Relaxed structures: Ti8CoIr

Shear strain was applied to Ti8CoIr between [001] and [100]. The strain is the decrease of the right angle between them, in hundredths of a radian. Indices refer to the conventional cell of the ordered crystal (P21/m). On the tetragonal axes of the simpler crystal in which Ir and Co aren't told apart, [001] is of the type <100> and [100] is of the type <100>. Only the atoms relaxed in the strained cells.

Ti8CoIr (P21/m), relaxed in r2SCAN (VASP):
{"group": "P2_1/m", "cell": {"a": 7.147, "b": 3.066, "c": 14.304, "beta": 90.09}, "sites": [["Co", "2e", 0.2478, 0.25, 0.6228], ["Ir", "2e", 0.2523, 0.25, 0.1275], ["Ti", "2e", 0.0239, 0.25, 0.4207], ["Ti", "2e", 0.0396, 0.25, 0.919], ["Ti", "2e", 0.155, 0.75, 0.761], ["Ti", "2e", 0.1655, 0.75, 0.2734], ["Ti", "2e", 0.3387, 0.75, 0.4826], ["Ti", "2e", 0.3414, 0.75, 0.9827], ["Ti", "2e", 0.4542, 0.25, 0.8276], ["Ti", "2e", 0.4806, 0.25, 0.3329]]}

Ti8CoIr (P21/m), relaxed in PBEsol (VASP):
{"group": "P2_1/m", "cell": {"a": 7.071, "b": 3.024, "c": 14.144, "beta": 90.08}, "sites": [["Co", "2e", 0.2478, 0.25, 0.623], ["Ir", "2e", 0.252, 0.25, 0.1272], ["Ti", "2e", 0.0267, 0.25, 0.4212], ["Ti", "2e", 0.0418, 0.25, 0.9196], ["Ti", "2e", 0.1542, 0.75, 0.762], ["Ti", "2e", 0.1644, 0.75, 0.2742], ["Ti", "2e", 0.3388, 0.75, 0.4827], ["Ti", "2e", 0.3431, 0.75, 0.981], ["Ti", "2e", 0.453, 0.25, 0.8268], ["Ti", "2e", 0.4772, 0.25, 0.3326]]}

Ti8CoIr (P21/m), +0.75% shear strain between [001] and [100], relaxed in r2SCAN (VASP):
{"group": "P2_1/m", "cell": {"a": 7.147, "b": 3.066, "c": 14.303, "beta": 90.33}, "sites": [["Co", "2e", 0.2481, 0.25, 0.8771], ["Ir", "2e", 0.252, 0.25, 0.3726], ["Ti", "2e", 0.0248, 0.25, 0.0793], ["Ti", "2e", 0.0402, 0.25, 0.581], ["Ti", "2e", 0.1557, 0.75, 0.7395], ["Ti", "2e", 0.1649, 0.75, 0.2269], ["Ti", "2e", 0.3386, 0.75, 0.0167], ["Ti", "2e", 0.3414, 0.75, 0.5173], ["Ti", "2e", 0.4544, 0.25, 0.6725], ["Ti", "2e", 0.4789, 0.25, 0.167]]}

Ti8CoIr (P21/m), +0.75% shear strain between [001] and [100], relaxed in PBEsol (VASP):
{"group": "P2_1/m", "cell": {"a": 7.071, "b": 3.024, "c": 14.145, "beta": 90.36}, "sites": [["Co", "2e", 0.248, 0.25, 0.877], ["Ir", "2e", 0.2518, 0.25, 0.3728], ["Ti", "2e", 0.0274, 0.25, 0.0787], ["Ti", "2e", 0.0422, 0.25, 0.5805], ["Ti", "2e", 0.1545, 0.75, 0.7384], ["Ti", "2e", 0.164, 0.75, 0.2259], ["Ti", "2e", 0.3389, 0.75, 0.0169], ["Ti", "2e", 0.3432, 0.75, 0.5189], ["Ti", "2e", 0.4529, 0.25, 0.6732], ["Ti", "2e", 0.4762, 0.25, 0.1673]]}

Ti8CoIr (P21/m), +1.5% shear strain between [001] and [100], relaxed in r2SCAN (VASP):
{"group": "P2_1/m", "cell": {"a": 7.147, "b": 3.066, "c": 14.303, "beta": 90.76}, "sites": [["Co", "2e", 0.2483, 0.25, 0.8771], ["Ir", "2e", 0.2517, 0.25, 0.3726], ["Ti", "2e", 0.0259, 0.25, 0.0792], ["Ti", "2e", 0.0407, 0.25, 0.581], ["Ti", "2e", 0.1561, 0.75, 0.7399], ["Ti", "2e", 0.1646, 0.75, 0.2272], ["Ti", "2e", 0.3386, 0.75, 0.0161], ["Ti", "2e", 0.3415, 0.75, 0.5171], ["Ti", "2e", 0.4543, 0.25, 0.6726], ["Ti", "2e", 0.4775, 0.25, 0.167]]}

Ti8CoIr (P21/m), +1.5% shear strain between [001] and [100], relaxed in PBEsol (VASP):
{"group": "P2_1/m", "cell": {"a": 7.071, "b": 3.024, "c": 14.145, "beta": 90.79}, "sites": [["Co", "2e", 0.2483, 0.25, 0.8769], ["Ir", "2e", 0.2515, 0.25, 0.3728], ["Ti", "2e", 0.0281, 0.25, 0.0787], ["Ti", "2e", 0.0426, 0.25, 0.5805], ["Ti", "2e", 0.1549, 0.75, 0.7388], ["Ti", "2e", 0.1635, 0.75, 0.2261], ["Ti", "2e", 0.3389, 0.75, 0.0164], ["Ti", "2e", 0.3433, 0.75, 0.5188], ["Ti", "2e", 0.4531, 0.25, 0.6732], ["Ti", "2e", 0.4749, 0.25, 0.1673]]}

Ti8CoIr (P21/m), +2.25% shear strain between [001] and [100], relaxed in r2SCAN (VASP):
{"group": "P2_1/m", "cell": {"a": 7.148, "b": 3.066, "c": 14.304, "beta": 91.19}, "sites": [["Co", "2e", 0.2485, 0.25, 0.8771], ["Ir", "2e", 0.2515, 0.25, 0.3727], ["Ti", "2e", 0.027, 0.25, 0.0792], ["Ti", "2e", 0.0412, 0.25, 0.581], ["Ti", "2e", 0.1565, 0.75, 0.7404], ["Ti", "2e", 0.1642, 0.75, 0.2274], ["Ti", "2e", 0.3385, 0.75, 0.0154], ["Ti", "2e", 0.3415, 0.75, 0.517], ["Ti", "2e", 0.4542, 0.25, 0.6726], ["Ti", "2e", 0.476, 0.25, 0.167]]}

Ti8CoIr (P21/m), +2.25% shear strain between [001] and [100], relaxed in PBEsol (VASP):
{"group": "P2_1/m", "cell": {"a": 7.071, "b": 3.024, "c": 14.146, "beta": 91.21}, "sites": [["Co", "2e", 0.2486, 0.25, 0.8769], ["Ir", "2e", 0.2513, 0.25, 0.3729], ["Ti", "2e", 0.0288, 0.25, 0.0787], ["Ti", "2e", 0.0431, 0.25, 0.5806], ["Ti", "2e", 0.1553, 0.75, 0.7392], ["Ti", "2e", 0.1631, 0.75, 0.2262], ["Ti", "2e", 0.3389, 0.75, 0.0159], ["Ti", "2e", 0.3434, 0.75, 0.5187], ["Ti", "2e", 0.4532, 0.25, 0.6733], ["Ti", "2e", 0.4736, 0.25, 0.1672]]}
